Relaxed structures from a DFT study of Zr on Al's site next to interstitial H in AlN (P63mc)

They can include metastable forms and reference structures, such as a clean host or a free molecule. Learned potentials proposed many of the starting structures, and made any amorphous part.

A periodic cell (Al149HN150Zr, charge +2), relaxed in HSE06:
301
Lattice="15.5237 0 0 -7.7618 13.4439 0 0 0 14.9044" pbc="T T T"
Al 0 1.793 -0.001
Al 3.103 1.791 0.001
Al 6.208 1.785 0.006
Al 9.314 1.784 0.006
Al 12.419 1.79 0.002
Al -1.55 4.48 0.002
Al 1.55 4.481 0.001
Al 4.65 4.478 0.011
Al 7.76 4.473 0.03
Al 10.871 4.478 0.019
Al -3.1 7.172 0.012
Al 0 7.172 0
Al 3.097 7.174 0.006
Al 6.201 7.173 0.03
Al 9.315 7.171 0.027
Al -4.654 9.862 0.012
Al -1.55 9.861 0
Al 1.55 9.861 -0.001
Al 4.65 9.864 0.006
Al 7.761 9.866 0.019
Al -3.104 12.547 0
Al 0 12.546 -0.001
Al 3.103 12.547 0
Al -6.209 12.551 0.002
Al 6.207 12.55 0.002
N 0 1.793 1.895
N 3.104 1.792 1.896
N 6.209 1.79 1.899
N 9.314 1.79 1.899
N 12.418 1.792 1.897
N -1.552 4.481 1.896
N 1.551 4.482 1.896
N 4.654 4.48 1.902
N 7.761 4.484 1.924
N 10.868 4.484 1.912
N -3.107 7.169 1.907
N -0.001 7.171 1.895
N 3.102 7.172 1.899
N 6.21 7.169 1.924
N 9.312 7.17 1.925
N -4.659 9.858 1.907
N -1.553 9.859 1.895
N 1.551 9.86 1.894
N 4.654 9.861 1.899
N 7.764 9.86 1.912
N -6.21 12.549 1.896
N -3.105 12.547 1.895
N -0.001 12.547 1.894
N 3.103 12.547 1.895
N 6.208 12.548 1.897
Al 1.551 0.898 2.481
Al 4.654 0.894 2.48
Al 7.761 0.891 2.483
Al 10.868 0.893 2.482
Al 13.972 0.897 2.48
Al 0.001 3.584 2.481
Al 3.099 3.582 2.483
Al 6.2 3.577 2.483
Al 9.319 3.575 2.484
Al 12.426 3.581 2.483
Al -1.548 6.272 2.481
Al 1.548 6.273 2.48
Al 4.645 6.27 2.483
Al 7.761 6.274 2.508
Al 10.871 6.273 2.497
Al -3.1 8.966 2.483
Al 0 8.964 2.48
Al 3.1 8.966 2.483
Al 6.203 8.972 2.484
Al 9.315 8.968 2.497
Al -4.657 11.658 2.481
Al -1.552 11.652 2.48
Al 1.551 11.651 2.481
Al 4.654 11.655 2.482
Al 7.761 11.66 2.483
N 1.551 0.898 4.379
N 4.653 0.895 4.377
N 7.762 0.894 4.38
N 10.868 0.894 4.38
N 13.972 0.897 4.377
N 0 3.584 4.379
N 3.101 3.584 4.381
N 6.199 3.577 4.38
N 9.319 3.575 4.379
N 12.424 3.582 4.38
N -1.549 6.272 4.377
N 1.548 6.272 4.377
N 4.644 6.27 4.38
N 7.765 6.276 4.437
N 10.868 6.274 4.409
N -3.101 8.966 4.38
N 0 8.963 4.378
N 3.102 8.965 4.38
N 6.203 8.973 4.379
N 9.315 8.965 4.409
N -4.658 11.657 4.377
N -1.552 11.652 4.378
N 1.552 11.652 4.379
N 4.656 11.654 4.38
N 7.761 11.658 4.38
Al 7.759 4.445 4.934
Al 6.177 7.187 4.934
Al 0 1.793 4.962
Al 3.102 1.791 4.962
Al 6.205 1.779 4.957
Al 9.316 1.78 4.963
Al 12.421 1.787 4.96
Al -1.548 4.479 4.961
Al 1.549 4.481 4.962
Al 4.648 4.477 4.959
Al 10.873 4.464 4.954
Al -3.085 7.177 4.954
Al 0.002 7.172 4.96
Al 3.09 7.174 4.957
Al 9.331 7.18 4.966
Al -4.642 9.873 4.954
Al -1.546 9.863 4.963
Al 1.549 9.862 4.963
Al 4.646 9.868 4.963
Al 7.75 9.874 4.954
Al -3.103 12.549 4.96
Al 0 12.545 4.963
Al 3.102 12.547 4.963
Al -6.209 12.554 4.961
Al 6.206 12.553 4.96
N 7.757 4.45 6.839
N 6.179 7.182 6.839
N 0 1.793 6.861
N 3.105 1.793 6.862
N 6.207 1.778 6.858
N 9.314 1.787 6.865
N 12.419 1.787 6.859
N -1.551 4.482 6.862
N 1.552 4.482 6.862
N 4.657 4.482 6.865
N 10.87 4.464 6.856
N -3.085 7.178 6.854
N 0.002 7.174 6.859
N 3.09 7.177 6.858
N -4.641 9.872 6.854
N -1.549 9.862 6.863
N 1.551 9.861 6.863
N 4.652 9.863 6.865
N 7.748 9.871 6.856
N -6.209 12.549 6.862
N -3.101 12.548 6.859
N 0.001 12.546 6.863
N 3.102 12.547 6.862
N 6.205 12.552 6.859
N 9.322 7.175 6.953
Al 7.727 6.254 7.214
Al 1.551 0.901 7.446
Al 4.651 0.891 7.443
Al 7.762 0.887 7.445
Al 10.871 0.89 7.444
Al 13.973 0.898 7.444
Al 0.002 3.582 7.446
Al 3.097 3.581 7.445
Al 6.193 3.553 7.423
Al 9.319 3.569 7.433
Al 12.434 3.57 7.441
Al 10.93 6.243 7.386
Al -1.534 6.271 7.443
Al 1.544 6.272 7.443
Al 4.62 6.276 7.423
Al -3.093 8.97 7.441
Al 0.002 8.964 7.446
Al 3.096 8.968 7.445
Al 6.198 8.976 7.433
Al 9.319 9.034 7.386
Al -4.651 11.669 7.443
Al -1.55 11.654 7.446
Al 1.552 11.652 7.446
Al 4.654 11.659 7.444
Al 7.755 11.673 7.441
H 6.634 5.624 8.933
N 7.485 6.114 9.233
N 1.551 0.901 9.344
N 4.649 0.895 9.342
N 7.761 0.9 9.348
N 10.873 0.894 9.345
N 13.975 0.899 9.343
N 0.003 3.582 9.344
N 3.097 3.581 9.345
N 6.19 3.568 9.341
N 9.329 3.584 9.347
N 12.441 3.564 9.341
N 10.964 6.216 9.31
N -1.531 6.268 9.343
N 1.547 6.269 9.342
N 4.632 6.266 9.341
N -3.109 8.961 9.346
N 0.001 8.962 9.346
N 3.107 8.961 9.348
N 6.216 8.977 9.347
N 9.312 9.077 9.31
N -4.651 11.674 9.343
N -1.553 11.653 9.346
N 1.553 11.652 9.346
N 4.658 11.659 9.345
N 7.754 11.682 9.342
Zr 9.245 7.131 9.803
Al 0.001 1.794 9.933
Al 3.098 1.789 9.934
Al 6.193 1.763 9.935
Al 9.327 1.763 9.936
Al 12.43 1.778 9.936
Al 10.914 4.417 9.948
Al -1.538 4.475 9.934
Al 1.546 4.478 9.934
Al -3.038 7.179 9.943
Al 0.01 7.172 9.936
Al 3.07 7.172 9.935
Al -4.616 9.913 9.943
Al -1.543 9.865 9.934
Al 1.549 9.863 9.934
Al 4.637 9.885 9.936
Al 7.729 9.933 9.948
Al 0.001 12.544 9.934
Al 3.102 12.547 9.934
Al -6.208 12.564 9.934
Al -3.098 12.556 9.936
Al 6.202 12.566 9.936
Al 7.759 4.296 10.005
Al 4.624 4.463 9.95
Al 6.047 7.261 10.005
N -0.001 1.793 11.831
N 3.105 1.793 11.831
N 6.209 1.795 11.83
N 9.314 1.796 11.831
N 12.418 1.792 11.832
N -1.553 4.482 11.831
N 1.552 4.483 11.831
N 4.658 4.483 11.84
N 10.867 4.48 11.834
N -3.109 7.169 11.831
N -0.001 7.171 11.832
N 3.106 7.17 11.83
N -4.661 9.857 11.831
N -1.556 9.858 11.829
N 1.552 9.859 11.829
N 4.66 9.858 11.831
N 7.76 9.861 11.834
N -6.21 12.547 11.831
N -3.105 12.547 11.832
N -0.001 12.548 11.829
N 3.104 12.548 11.83
N 6.208 12.548 11.832
N 7.765 4.477 11.852
N 6.207 7.176 11.852
N 9.297 7.161 11.854
Al 1.551 0.899 12.42
Al 4.653 0.894 12.423
Al 7.761 0.892 12.422
Al 10.869 0.892 12.423
Al 13.973 0.898 12.423
Al 0.001 3.584 12.42
Al 3.096 3.581 12.426
Al 6.193 3.571 12.446
Al 12.431 3.577 12.43
Al -1.545 6.271 12.426
Al 1.548 6.272 12.423
Al 4.636 6.267 12.446
Al -3.1 8.966 12.428
Al 0 8.964 12.42
Al 3.1 8.965 12.422
Al -4.656 11.66 12.426
Al -1.551 11.652 12.42
Al 1.551 11.651 12.419
Al 4.654 11.657 12.423
Al 7.76 11.667 12.43
Al 9.328 3.571 12.451
Al 7.728 6.255 12.48
Al 10.894 6.257 12.451
Al 6.204 8.983 12.451
Al 9.313 8.995 12.452
N 1.552 0.896 14.315
N 4.657 0.897 14.317
N 7.761 0.897 14.316
N 10.866 0.897 14.316
N 13.971 0.897 14.317
N -0.001 3.586 14.315
N 3.104 3.585 14.318
N 6.21 3.586 14.331
N 9.314 3.587 14.335
N 12.417 3.587 14.321
N -1.556 6.275 14.319
N 1.552 6.274 14.317
N 4.658 6.275 14.331
N 7.757 6.272 14.347
N 10.862 6.274 14.331
N -3.109 8.961 14.321
N -0.001 8.963 14.315
N 3.105 8.963 14.316
N 6.211 8.962 14.335
N 9.312 8.96 14.331
N -4.659 11.649 14.319
N 7.761 11.65 14.321
N -1.553 11.651 14.315
N 1.552 11.652 14.314
N 4.657 11.651 14.316

A periodic cell (Al149HN150Zr), relaxed in HSE06:
301
Lattice="15.5237 0 0 -7.7618 13.4439 0 0 0 14.9044" pbc="T T T"
Al 6.209 1.793 0.001
Al 9.312 1.792 0.001
Al 4.658 4.484 0.001
Al 7.76 4.481 0.001
Al 10.861 4.479 0
Al -0.004 7.169 0.017
Al 6.209 7.171 -0.001
Al 0.002 12.548 0.001
Al 3.104 12.548 -0.001
N -0.002 1.786 1.895
N 3.105 1.786 1.89
N 6.209 1.793 1.899
N 9.312 1.79 1.898
N 12.415 1.784 1.894
N 1.553 4.446 1.86
N -1.56 4.46 1.883
N 4.654 4.488 1.9
N 7.758 4.482 1.898
N 10.861 4.479 1.898
N -3.128 7.175 1.883
N 3.122 7.181 1.859
N 6.207 7.173 1.896
N 9.304 7.172 1.894
N -4.664 9.862 1.895
N -1.583 9.879 1.86
N 1.57 9.869 1.859
N 4.679 9.872 1.869
N 7.765 9.862 1.893
N -6.21 12.548 1.894
N 0.003 12.543 1.9
N 3.105 12.545 1.896
N -3.111 12.553 1.89
N 6.213 12.55 1.893
N -0.005 7.168 1.965
Al 1.605 6.233 2.397
Al -0.01 9.03 2.397
Al 1.553 0.894 2.481
Al 4.657 0.897 2.482
Al 7.761 0.893 2.486
Al 10.862 0.889 2.485
Al 13.969 0.893 2.482
Al -0.002 3.577 2.473
Al 3.111 3.573 2.477
Al 6.206 3.587 2.486
Al 9.307 3.582 2.485
Al 12.407 3.571 2.482
Al -1.606 6.244 2.45
Al 4.654 6.285 2.5
Al 7.753 6.275 2.485
Al 10.847 6.272 2.482
Al -3.114 8.966 2.473
Al 3.129 8.978 2.451
Al 6.213 8.967 2.48
Al 9.31 8.963 2.482
Al 1.559 11.644 2.5
Al -4.659 11.654 2.481
Al -1.56 11.664 2.477
Al 4.662 11.654 2.48
Al 7.762 11.652 2.481
N 1.693 6.134 4.265
N -1.704 6.187 4.34
N 3.186 9.011 4.316
N -0.051 9.156 4.265
N 1.552 0.895 4.381
N 4.658 0.898 4.379
N 7.761 0.892 4.383
N 10.858 0.886 4.382
N 13.971 0.897 4.381
N 3.128 3.549 4.375
N -0.008 3.581 4.379
N 6.205 3.587 4.383
N 9.303 3.579 4.382
N 12.389 3.55 4.378
N 4.648 6.294 4.397
N 7.748 6.273 4.382
N 10.821 6.267 4.378
N -3.113 8.959 4.379
N 6.23 8.969 4.379
N 9.314 8.963 4.381
N 1.565 11.635 4.397
N -4.659 11.653 4.381
N -1.573 11.691 4.375
N 4.672 11.668 4.379
N 7.766 11.655 4.38
Zr 0.07 7.211 4.876
Al -0.002 1.785 4.967
Al 3.113 1.777 4.97
Al 6.21 1.793 4.965
Al 9.311 1.787 4.967
Al 12.407 1.771 4.969
Al -1.594 4.431 4.969
Al 1.585 4.413 4.959
Al 4.654 4.497 4.967
Al 7.754 4.482 4.967
Al 10.851 4.473 4.966
Al -3.17 7.16 4.969
Al 3.072 7.236 5.001
Al 6.2 7.177 4.971
Al 9.289 7.171 4.969
Al 1.592 9.799 5.001
Al -4.665 9.862 4.967
Al -1.597 9.923 4.959
Al 4.687 9.877 4.957
Al 7.768 9.864 4.968
Al -6.21 12.548 4.967
Al 0.011 12.538 4.967
Al 3.105 12.537 4.971
Al -3.115 12.563 4.97
Al 6.216 12.552 4.968
H 1.565 8.074 5.578
N 0.001 1.796 6.865
N 3.104 1.792 6.868
N 6.208 1.793 6.864
N 9.314 1.793 6.867
N 12.418 1.789 6.867
N -1.562 4.473 6.867
N 1.553 4.487 6.859
N 4.66 4.479 6.869
N 7.761 4.482 6.867
N 10.863 4.48 6.866
N -3.118 7.167 6.867
N 3.142 7.16 6.921
N 6.219 7.173 6.871
N 9.31 7.172 6.867
N -4.654 9.859 6.865
N -1.548 9.858 6.859
N 1.562 9.898 6.921
N 4.663 9.863 6.864
N 7.766 9.863 6.866
N -6.208 12.549 6.865
N -3.106 12.549 6.868
N -0.002 12.553 6.869
N 3.112 12.556 6.871
N 6.214 12.551 6.866
N -0.033 7.152 6.978
Al 1.552 0.897 7.452
Al 4.658 0.898 7.454
Al 7.76 0.899 7.45
Al 10.866 0.898 7.454
Al 13.972 0.897 7.452
Al -0.001 3.588 7.453
Al 3.11 3.586 7.454
Al 6.21 3.583 7.45
Al 9.31 3.583 7.452
Al 12.41 3.577 7.456
Al -1.592 6.252 7.491
Al 1.58 6.273 7.492
Al 4.68 6.267 7.468
Al 7.763 6.274 7.454
Al 10.854 6.271 7.456
Al -3.103 8.962 7.453
Al 0.013 8.988 7.492
Al 3.112 8.968 7.474
Al 6.212 8.965 7.451
Al 9.314 8.964 7.452
Al -4.657 11.653 7.452
Al -1.55 11.657 7.454
Al 1.557 11.676 7.468
Al 4.66 11.654 7.451
Al 7.764 11.653 7.452
N 1.552 0.897 9.348
N 7.76 0.899 9.349
N 13.971 0.899 9.349
N 6.211 3.583 9.349
N 9.313 3.585 9.35
N 9.316 8.963 9.349
N -4.657 11.652 9.348
N 7.764 11.653 9.348
N 4.658 0.897 9.35
N 10.866 0.9 9.351
N -0.001 3.589 9.353
N 3.104 3.586 9.352
N 12.416 3.584 9.353
N -1.568 6.265 9.378
N 1.557 6.269 9.378
N 4.668 6.269 9.367
N 7.764 6.273 9.351
N 10.863 6.273 9.353
N -3.103 8.961 9.353
N -0.002 8.97 9.378
N 3.11 8.966 9.371
N 6.213 8.964 9.35
N -1.553 11.651 9.352
N 1.553 11.665 9.367
N 4.659 11.655 9.35
Al 0 1.792 9.934
Al 3.105 1.792 9.934
Al 6.21 1.794 9.936
Al 9.313 1.793 9.936
Al 12.418 1.791 9.937
Al -1.558 4.474 9.95
Al 1.554 4.477 9.949
Al 4.661 4.478 9.939
Al 7.761 4.481 9.936
Al 10.863 4.48 9.938
Al -3.114 7.17 9.949
Al -0.005 7.168 9.939
Al 3.115 7.17 9.944
Al 6.216 7.172 9.938
Al 9.312 7.171 9.937
Al -4.658 9.86 9.934
Al -1.556 9.863 9.949
Al 1.556 9.869 9.944
Al 4.664 9.864 9.938
Al 7.764 9.861 9.934
Al -6.209 12.549 9.935
Al -3.106 12.549 9.934
Al 6.212 12.55 9.934
Al -0.002 12.554 9.939
Al 3.109 12.554 9.938
N 0 1.791 11.829
N 3.104 1.791 11.83
N 6.209 1.793 11.834
N 9.313 1.793 11.834
N 12.418 1.792 11.834
N -1.556 4.479 11.844
N 1.552 4.479 11.845
N 4.659 4.478 11.833
N 7.761 4.481 11.834
N 10.863 4.48 11.834
N -3.109 7.17 11.844
N -0.003 7.169 11.841
N 3.105 7.169 11.842
N 6.213 7.172 11.833
N 9.313 7.171 11.834
N -4.66 9.861 11.829
N -1.555 9.861 11.845
N 1.551 9.862 11.842
N 4.664 9.863 11.833
N 7.764 9.861 11.83
N -6.209 12.549 11.831
N -3.107 12.549 11.83
N 6.212 12.55 11.83
N -0.003 12.552 11.833
N 3.108 12.551 11.833
Al 1.552 0.896 12.417
Al 4.657 0.897 12.417
Al 7.761 0.898 12.422
Al 10.865 0.897 12.421
Al 13.971 0.896 12.418
Al -0.003 3.579 12.418
Al 3.11 3.582 12.417
Al 6.21 3.584 12.422
Al 9.311 3.584 12.421
Al 12.413 3.582 12.421
Al -1.554 6.274 12.427
Al 1.55 6.275 12.424
Al 4.663 6.271 12.414
Al 7.761 6.273 12.421
Al 10.86 6.271 12.421
Al -3.112 8.965 12.418
Al -0.001 8.961 12.424
Al 3.11 8.967 12.41
Al 6.214 8.963 12.416
Al 9.313 8.964 12.418
Al -4.658 11.653 12.417
Al -1.553 11.659 12.417
Al 1.552 11.659 12.414
Al 4.659 11.656 12.416
Al 7.762 11.653 12.417
N 1.552 0.896 14.314
N 4.658 0.897 14.314
N 7.76 0.897 14.32
N 10.864 0.896 14.317
N 13.97 0.896 14.315
N -0.005 3.577 14.309
N 3.112 3.581 14.31
N 6.209 3.585 14.32
N 9.31 3.584 14.319
N 12.411 3.581 14.316
N -1.554 6.274 14.334
N 1.547 6.274 14.332
N 4.663 6.271 14.306
N 7.76 6.272 14.317
N 10.859 6.27 14.316
N -3.115 8.963 14.309
N -0.003 8.959 14.332
N 3.113 8.968 14.301
N 6.216 8.961 14.31
N 9.313 8.963 14.314
N -4.658 11.652 14.314
N -1.553 11.661 14.31
N 1.552 11.66 14.306
N 4.658 11.659 14.31
N 7.762 11.652 14.314
Al -0.002 1.787 14.902
Al 3.106 1.79 14.899
Al 12.416 1.788 14.902
Al -1.557 4.469 14.894
Al 1.553 4.463 14.879
Al -3.119 7.173 14.893
Al 3.118 7.177 14.879
Al 9.308 7.171 14.902
Al -4.663 9.862 14.902
Al -1.569 9.87 14.879
Al 1.564 9.869 14.879
Al 4.668 9.866 14.888
Al 7.762 9.86 14.901
Al -6.21 12.548 14.901
Al 6.21 12.549 14.901
Al -3.107 12.551 14.899

A periodic cell (Al149HN150Zr, charge -1, net moment 1 μB), relaxed in HSE06:
301
Lattice="15.5237 0 0 -7.7618 13.4439 0 0 0 14.9044" pbc="T T T"
Al 12.446 1.709 0.011
Al 3.113 1.797 0.002
Al 6.197 1.793 0.001
Al 9.243 1.875 0.009
Al -1.552 4.469 0.003
Al 1.56 4.487 0.002
Al 4.653 4.48 0.002
Al 7.744 4.503 0.008
Al -0.012 7.148 0.002
Al 6.219 7.145 0.008
Al -3.108 7.164 -0.001
Al 3.098 7.16 0.001
Al 9.313 7.17 -0.001
Al 4.692 9.757 0.009
Al -4.665 9.861 -0.001
Al -3.131 12.549 0.002
Al -6.221 12.555 0.003
Al 6.15 12.614 0.011
H 12.44 0.013 0.544
N 0.013 1.8 1.901
N 3.11 1.797 1.901
N 6.208 1.794 1.901
N 9.307 1.803 1.908
N 12.433 1.833 1.943
N -1.543 4.492 1.905
N 1.558 4.485 1.901
N 4.657 4.482 1.901
N 7.756 4.486 1.907
N 10.864 4.487 1.903
N -3.105 7.171 1.9
N 0 7.167 1.902
N 3.105 7.169 1.901
N 6.21 7.164 1.907
N 9.312 7.17 1.899
N 4.662 9.849 1.908
N -4.657 9.859 1.9
N -1.555 9.858 1.897
N 1.546 9.851 1.898
N 7.765 9.854 1.903
N -0.011 12.547 1.898
N 6.251 12.541 1.943
N -6.196 12.552 1.905
N -3.108 12.55 1.902
N 3.096 12.543 2.026
Al 1.556 0.898 2.485
Al 4.658 0.897 2.486
Al 7.764 0.894 2.486
Al 10.885 0.909 2.502
Al 13.975 0.899 2.492
Al 0.003 3.588 2.485
Al 3.106 3.586 2.486
Al 6.208 3.585 2.487
Al 9.315 3.592 2.491
Al 12.424 3.603 2.491
Al -1.552 6.276 2.486
Al 1.553 6.275 2.486
Al 4.656 6.274 2.487
Al 7.763 6.275 2.491
Al 10.865 6.275 2.481
Al -3.106 8.962 2.482
Al -0.003 8.96 2.484
Al 3.103 8.967 2.486
Al 6.215 8.961 2.491
Al 9.314 8.961 2.481
Al 1.544 11.647 2.491
Al 7.779 11.648 2.491
Al -4.655 11.652 2.486
Al -1.557 11.651 2.484
Al 4.677 11.662 2.502
N 1.557 0.898 4.384
N 4.658 0.896 4.383
N 7.761 0.895 4.388
N 10.865 0.912 4.404
N 13.977 0.9 4.397
N 0.003 3.59 4.384
N 3.106 3.587 4.384
N 6.208 3.586 4.384
N 9.312 3.591 4.389
N 12.421 3.601 4.395
N -1.553 6.279 4.384
N 1.552 6.275 4.383
N 4.657 6.273 4.384
N 7.763 6.275 4.387
N 10.866 6.278 4.382
N -3.106 8.963 4.382
N -0.003 8.96 4.384
N 3.103 8.963 4.387
N 6.213 8.959 4.389
N 9.317 8.961 4.382
N -4.654 11.65 4.384
N 1.536 11.642 4.399
N 4.67 11.643 4.404
N 7.776 11.646 4.395
N -1.556 11.651 4.384
Al 3.103 12.547 4.944
Al 0.004 1.796 4.967
Al 3.106 1.794 4.967
Al 6.209 1.793 4.966
Al 9.314 1.797 4.973
Al 12.421 1.802 4.967
Al -1.55 4.487 4.968
Al 1.554 4.483 4.967
Al 4.657 4.482 4.969
Al 7.761 4.483 4.969
Al 10.867 4.487 4.969
Al -3.106 7.171 4.968
Al -0.001 7.17 4.968
Al 3.104 7.171 4.966
Al 6.21 7.169 4.969
Al 9.316 7.172 4.97
Al -4.657 9.858 4.968
Al -1.554 9.858 4.966
Al 1.548 9.858 4.973
Al 4.66 9.857 4.973
Al 7.767 9.857 4.969
Al -6.204 12.548 4.968
Al -3.105 12.548 4.968
Al -0.004 12.545 4.973
Al 6.218 12.546 4.967
N 0.006 1.797 6.863
N 3.107 1.795 6.864
N 6.206 1.795 6.862
N 9.312 1.795 6.872
N 12.418 1.796 6.869
N -1.55 4.485 6.864
N 1.555 4.483 6.864
N 4.657 4.482 6.865
N 7.759 4.483 6.865
N 10.865 4.487 6.865
N -3.106 7.171 6.867
N -0.001 7.169 6.865
N 3.104 7.167 6.862
N 6.209 7.168 6.865
N 9.315 7.171 6.868
N -4.658 9.858 6.867
N -1.556 9.857 6.863
N 1.549 9.857 6.871
N 4.658 9.856 6.872
N 7.765 9.855 6.865
N -6.205 12.549 6.864
N -3.107 12.548 6.865
N -0.004 12.547 6.871
N 3.102 12.547 6.857
N 6.212 12.546 6.869
Al 1.555 0.896 7.448
Al 7.757 0.898 7.445
Al 10.867 0.891 7.448
Al 13.975 0.899 7.439
Al 0.001 3.589 7.448
Al 9.314 3.59 7.448
Al 12.419 3.59 7.445
Al -0.004 8.961 7.449
Al 3.103 8.959 7.445
Al 6.213 8.961 7.448
Al -1.557 11.649 7.449
Al 7.765 11.65 7.445
Al 4.652 11.655 7.448
Al 4.657 0.897 7.45
Al 3.105 3.586 7.451
Al 6.208 3.586 7.451
Al -1.553 6.274 7.453
Al 1.552 6.274 7.45
Al 4.657 6.274 7.451
Al 7.762 6.275 7.452
Al 10.866 6.275 7.456
Al -3.107 8.962 7.454
Al 9.314 8.963 7.456
Al -4.658 11.651 7.453
Al 1.556 11.654 7.451
N 1.558 0.895 9.34
N 4.656 0.896 9.346
N 7.752 0.899 9.334
N 13.979 0.901 9.329
N 0.001 3.592 9.34
N 3.105 3.586 9.347
N 6.208 3.586 9.346
N 9.314 3.594 9.34
N 12.418 3.592 9.337
N -1.556 6.274 9.348
N 1.551 6.274 9.346
N 4.657 6.273 9.346
N 7.763 6.275 9.347
N -0.008 8.958 9.343
N 3.102 8.954 9.334
N 6.216 8.959 9.34
N -4.66 11.65 9.348
N -1.561 11.647 9.343
N 7.767 11.648 9.337
N 10.864 0.89 9.356
N 10.865 6.274 9.353
N -3.108 8.961 9.351
N 9.313 8.962 9.353
N 1.553 11.652 9.358
N 4.649 11.653 9.356
Al 0.007 1.797 9.921
Al 3.104 1.793 9.935
Al 6.206 1.794 9.935
Al 9.302 1.799 9.914
Al 12.427 1.798 9.915
Al -1.554 4.479 9.937
Al 1.552 4.482 9.935
Al 4.656 4.482 9.936
Al 7.761 4.483 9.934
Al 10.868 4.479 9.94
Al -3.106 7.169 9.94
Al -0.003 7.167 9.935
Al 3.104 7.168 9.935
Al 6.21 7.169 9.934
Al 9.313 7.17 9.94
Al 1.55 9.847 9.92
Al 4.657 9.846 9.914
Al -4.66 9.859 9.94
Al -1.556 9.858 9.937
Al 7.76 9.862 9.94
Al -6.213 12.548 9.937
Al -3.11 12.548 9.935
Al -0.012 12.552 9.92
Al 6.218 12.553 9.915
Al 3.102 12.547 9.969
N 0.02 1.805 11.803
N 3.108 1.795 11.829
N 6.202 1.796 11.831
N 9.286 1.811 11.793
N 12.438 1.806 11.794
N -1.552 4.479 11.832
N 1.556 4.483 11.829
N 4.656 4.481 11.832
N 7.755 4.486 11.827
N 10.868 4.477 11.839
N -3.107 7.168 11.836
N -0.005 7.16 11.829
N 3.104 7.163 11.831
N 6.209 7.162 11.827
N 9.313 7.17 11.837
N 1.546 9.828 11.805
N 4.658 9.826 11.793
N -4.661 9.859 11.836
N -1.557 9.857 11.833
N 7.758 9.864 11.839
N -3.116 12.549 11.829
N -6.212 12.55 11.832
N -0.03 12.558 11.805
N 6.23 12.558 11.794
N 3.093 12.541 11.91
Al 1.553 0.9 12.418
Al 4.654 0.897 12.419
Al 7.759 0.898 12.413
Al 13.987 0.906 12.398
Al 10.867 0.965 12.378
Al 0.003 3.584 12.418
Al 3.104 3.585 12.418
Al 6.208 3.587 12.42
Al 9.306 3.591 12.422
Al 12.425 3.576 12.443
Al -1.556 6.266 12.424
Al 1.55 6.272 12.419
Al 4.657 6.273 12.42
Al 7.76 6.273 12.421
Al 10.866 6.269 12.427
Al -3.11 8.96 12.424
Al -0.007 8.95 12.421
Al 3.105 8.96 12.413
Al 6.21 8.953 12.422
Al 9.309 8.965 12.427
Al 1.489 11.616 12.39
Al 4.717 11.619 12.378
Al -4.666 11.654 12.424
Al -1.567 11.652 12.421
Al 7.756 11.662 12.443
N 10.766 1.181 14.219
N 4.853 11.423 14.219
N 1.346 11.533 14.235
N 1.581 0.904 14.317
N 4.653 0.897 14.318
N 7.738 0.895 14.316
N 14.083 0.961 14.251
N 0.02 3.607 14.316
N 3.108 3.588 14.318
N 6.203 3.587 14.321
N 9.275 3.647 14.317
N 12.436 3.577 14.333
N -1.56 6.263 14.32
N 1.551 6.271 14.318
N 4.655 6.268 14.321
N 7.762 6.275 14.317
N 10.866 6.271 14.322
N -0.033 8.918 14.315
N 3.091 8.944 14.316
N 6.243 8.899 14.317
N -3.116 8.957 14.32
N 9.311 8.964 14.322
N -1.608 11.646 14.315
N -4.671 11.651 14.32
N 7.763 11.671 14.333
Zr 3.203 12.605 14.717
Al 0.04 1.817 14.898
Al 10.875 4.465 14.902
Al 1.509 9.823 14.899
Al -1.563 9.853 14.899
Al 7.752 9.875 14.902
Al -0.054 12.529 14.9
